Relaxed structures: P6/mmm VB2(10-11) on P63/mmc WS2(0001)

6 cells of VB2(10-11) on 8 of WS2(0001), with [4-51-3] along [5-4-10]; the film is strained by −0.3% and −1.8% in the plane and +0.6% along its normal. The learned potential PET-MAD placed the film on the substrate, for up to three pairs of terminations. DFT then relaxed up to 6 Å on each side of the interface, with the rest of the substrate held and the rest of the film rigid, and the same atoms of each slab alone.

The interface (72 B, 64 S, 36 V and 32 W atoms), relaxed in r2SCAN+rVV10:
204
Lattice="-1.5837 8.2292 0 -7.9185 -2.7431 0 0 0 48" pbc="T T F"
S -6.334 -1.83 6.679
S -7.917 0.913 6.679
S -4.75 0.913 6.679
S -1.582 0.913 6.679
S -6.334 3.656 6.679
S -3.166 3.656 6.679
S -4.75 6.399 6.679
S -1.582 6.399 6.679
W -7.919 -0.916 8.241
W -4.752 -0.916 8.241
W -6.335 1.827 8.241
W -3.168 1.827 8.241
W -7.919 4.57 8.241
W -4.752 4.57 8.241
W -1.584 4.57 8.241
W -3.168 7.313 8.241
S -6.335 -1.829 9.803
S -7.918 0.914 9.803
S -4.751 0.914 9.803
S -1.584 0.914 9.803
S -6.335 3.657 9.803
S -3.167 3.657 9.803
S -4.751 6.4 9.803
S -1.584 6.4 9.803
S -7.918 -0.914 12.856
S -4.751 -0.914 12.856
S -6.335 1.829 12.856
S -3.167 1.829 12.856
S -7.918 4.572 12.856
S -4.751 4.572 12.856
S -1.584 4.572 12.856
S -3.167 7.315 12.856
W -6.335 -1.829 14.417
W -7.918 0.914 14.417
W -4.751 0.914 14.417
W -1.584 0.914 14.417
W -6.335 3.657 14.417
W -3.167 3.657 14.417
W -4.751 6.401 14.417
W -1.584 6.401 14.417
S -7.918 -0.914 15.979
S -4.751 -0.914 15.979
S -6.335 1.829 15.979
S -3.167 1.829 15.979
S -7.918 4.572 15.979
S -4.751 4.572 15.979
S -1.584 4.572 15.979
S -3.167 7.315 15.979
S -6.335 -1.829 19.065
S -7.918 0.914 19.065
S -4.751 0.914 19.065
S -1.584 0.914 19.065
S -6.335 3.657 19.065
S -3.167 3.657 19.065
S -4.751 6.401 19.065
S -1.584 6.401 19.065
W -7.918 -0.914 20.627
W -4.751 -0.914 20.627
W -6.335 1.829 20.627
W -3.167 1.829 20.627
W -7.918 4.572 20.627
W -4.751 4.572 20.627
W -1.584 4.572 20.627
W -3.167 7.315 20.627
S -6.335 -1.829 22.189
S -7.918 0.914 22.189
S -4.751 0.914 22.189
S -1.584 0.914 22.189
S -6.335 3.657 22.189
S -3.167 3.657 22.189
S -4.751 6.401 22.189
S -1.584 6.401 22.189
S -7.949 -0.9 25.212
S -7.924 4.582 25.227
S -1.635 4.593 25.224
S -4.75 -0.888 25.288
S -6.326 1.843 25.259
S -3.22 1.859 25.282
S -4.778 4.607 25.296
S -3.226 7.339 25.255
W -6.364 -1.813 26.788
W -7.951 0.939 26.766
W -1.615 0.948 26.802
W -6.36 3.667 26.833
W -3.195 3.687 26.842
W -1.615 6.433 26.775
W -4.774 0.926 26.873
W -4.773 6.423 26.878
S -7.942 -0.881 28.321
S -7.963 4.589 28.337
S -1.583 4.623 28.34
S -4.817 -0.939 28.432
S -6.404 1.816 28.382
S -3.163 1.873 28.433
S -4.782 4.573 28.447
S -3.148 7.382 28.392
B -7.329 -1.401 30.918
B -1.247 3.623 30.939
B -7.07 4.543 30.926
B -3.36 -0.031 30.962
B -5.214 2.261 30.953
B -3.093 5.905 30.957
V -5.152 -1.486 31.282
V -1.193 -0.153 31.303
V -6.999 0.795 31.328
V -3.041 2.139 31.27
V -8.847 3.061 31.341
V -4.889 4.441 31.265
B -4.772 0.722 31.37
B -0.81 2.085 31.369
B -6.624 3.011 31.368
B -2.655 4.366 31.371
B -8.47 5.293 31.367
B -4.505 6.656 31.37
B -5.582 0.042 32.831
B -1.625 1.411 32.823
B -7.426 2.334 32.842
B -3.475 3.693 32.817
B -9.275 4.618 32.836
B -5.323 5.98 32.819
V -7.322 -1.397 33.196
V -3.365 -0.026 33.199
V -5.207 2.265 33.2
V -1.255 3.626 33.2
V -7.055 4.552 33.198
V -3.104 5.913 33.201
B -5.097 -1.462 33.507
B -1.141 -0.091 33.511
B -6.943 0.825 33.517
B -2.988 2.193 33.505
B -8.793 3.111 33.52
B -4.835 4.479 33.503
B -7.802 0.11 34.822
B -3.843 1.483 34.819
B -5.689 3.77 34.82
B -1.733 5.139 34.822
B -7.537 6.055 34.821
B -3.58 7.425 34.82
V -5.574 0.048 35.157
V -1.619 1.418 35.157
V -7.422 2.334 35.161
V -3.465 3.705 35.155
V -9.272 4.619 35.16
V -5.31 5.991 35.154
B -7.311 -1.387 35.478
B -3.352 -0.015 35.478
B -5.199 2.271 35.478
B -1.24 3.642 35.478
B -7.047 4.557 35.478
B -3.088 5.928 35.478
B -4.208 -0.728 36.789
B -0.249 0.644 36.789
B -6.056 1.558 36.789
B -2.097 2.929 36.789
B -7.903 3.844 36.789
B -3.944 5.215 36.789
V -7.79 0.123 37.119
V -3.831 1.494 37.119
V -5.679 3.78 37.119
V -1.719 5.152 37.119
V -7.526 6.066 37.119
V -3.567 7.438 37.119
B -5.559 0.064 37.442
B -1.6 1.436 37.442
B -7.407 2.35 37.442
B -3.448 3.722 37.442
B -9.254 4.636 37.442
B -5.295 6.008 37.442
B -6.412 -0.644 38.755
B -2.453 0.727 38.755
B -8.26 1.642 38.755
B -4.301 3.013 38.755
B -6.148 5.299 38.755
B -2.189 6.671 38.755
V -4.188 -0.707 39.049
V -0.228 0.664 39.049
V -6.035 1.579 39.049
V -2.076 2.95 39.049
V -7.883 3.865 39.049
V -3.923 5.236 39.049
B -7.775 0.138 39.421
B -3.816 1.51 39.421
B -5.664 3.796 39.421
B -1.704 5.167 39.421
B -7.511 6.081 39.421
B -3.552 7.453 39.421
V -6.342 -0.587 40.925
B -4.617 0.844 40.921
V -2.383 0.785 40.925
V -8.19 1.699 40.925
B -0.658 2.216 40.921
B -6.465 3.13 40.921
V -4.231 3.071 40.925
B -2.506 4.502 40.921
B -8.313 5.416 40.921
V -6.078 5.356 40.925
V -2.119 6.728 40.925
B -4.353 6.788 40.921
B -4.188 -0.702 41.365
B -0.228 0.67 41.365
B -6.035 1.584 41.365
B -2.076 2.956 41.365
B -7.883 3.87 41.365
B -3.924 5.242 41.365

The strained slab of P6/mmm VB2(10-11) alone (72 B and 36 V atoms), relaxed in r2SCAN+rVV10:
108
Lattice="-1.5837 8.2292 0 -7.9185 -2.7431 0 0 0 24" pbc="T T F"
B -7.345 -1.392 6.772
B -3.386 -0.021 6.772
B -5.234 2.265 6.772
B -1.275 3.637 6.772
B -7.081 4.551 6.772
B -3.122 5.922 6.772
V -5.182 -1.502 7.198
V -1.222 -0.13 7.198
B -4.804 0.716 7.164
V -7.029 0.784 7.198
B -0.845 2.087 7.164
V -3.07 2.156 7.198
B -6.652 3.002 7.164
V -8.877 3.07 7.198
V -4.918 4.441 7.198
B -2.693 4.373 7.164
B -8.499 5.288 7.164
B -4.54 6.659 7.164
B -5.598 0.059 8.691
B -1.639 1.431 8.691
B -7.445 2.345 8.691
B -3.486 3.717 8.691
B -9.293 4.631 8.691
B -5.334 6.003 8.691
V -7.347 -1.383 9.062
V -3.388 -0.011 9.062
V -5.236 2.275 9.062
V -1.276 3.646 9.062
V -7.083 4.56 9.062
V -3.124 5.932 9.062
B -5.119 -1.449 9.373
B -1.16 -0.077 9.373
B -6.967 0.837 9.373
B -3.007 2.208 9.373
B -8.814 3.123 9.373
B -4.855 4.494 9.373
B -7.824 0.124 10.682
B -3.865 1.496 10.682
B -5.713 3.782 10.682
B -1.753 5.153 10.682
B -7.56 6.068 10.682
B -3.601 7.439 10.682
V -5.599 0.061 11.021
V -1.64 1.432 11.021
V -7.447 2.347 11.021
V -3.487 3.718 11.021
V -9.294 4.633 11.021
V -5.335 6.004 11.021
B -7.333 -1.373 11.34
B -3.374 -0.001 11.34
B -5.222 2.284 11.34
B -1.262 3.656 11.34
B -7.069 4.57 11.34
B -3.11 5.942 11.34
B -4.23 -0.714 12.651
B -0.271 0.657 12.651
B -6.078 1.572 12.651
B -2.119 2.943 12.651
B -7.926 3.858 12.651
B -3.966 5.229 12.651
V -7.812 0.137 12.982
V -3.853 1.508 12.982
V -5.701 3.794 12.982
V -1.742 5.166 12.982
V -7.548 6.08 12.982
V -3.589 7.451 12.982
B -5.581 0.078 13.305
B -1.622 1.45 13.305
B -7.429 2.364 13.305
B -3.47 3.736 13.305
B -9.277 4.65 13.305
B -5.317 6.021 13.305
B -6.435 -0.63 14.618
B -2.475 0.741 14.618
B -8.282 1.656 14.618
B -4.323 3.027 14.618
B -6.171 5.313 14.618
B -2.211 6.684 14.618
V -4.21 -0.693 14.911
V -0.25 0.678 14.911
V -6.057 1.593 14.911
V -2.098 2.964 14.911
V -7.905 3.878 14.911
V -3.946 5.25 14.911
B -7.798 0.152 15.284
B -3.838 1.524 15.284
B -5.686 3.809 15.284
B -1.727 5.181 15.284
B -7.534 6.095 15.284
B -3.574 7.467 15.284
V -6.365 -0.573 16.788
V -2.405 0.798 16.788
B -4.64 0.858 16.784
V -8.212 1.713 16.788
B -0.68 2.23 16.784
B -6.487 3.144 16.784
V -4.253 3.084 16.788
B -2.528 4.516 16.784
B -8.335 5.43 16.784
V -6.101 5.37 16.788
V -2.141 6.742 16.788
B -4.376 6.801 16.784
B -4.21 -0.688 17.227
B -0.251 0.684 17.227
B -6.058 1.598 17.227
B -2.098 2.969 17.227
B -7.905 3.884 17.227
B -3.946 5.255 17.227
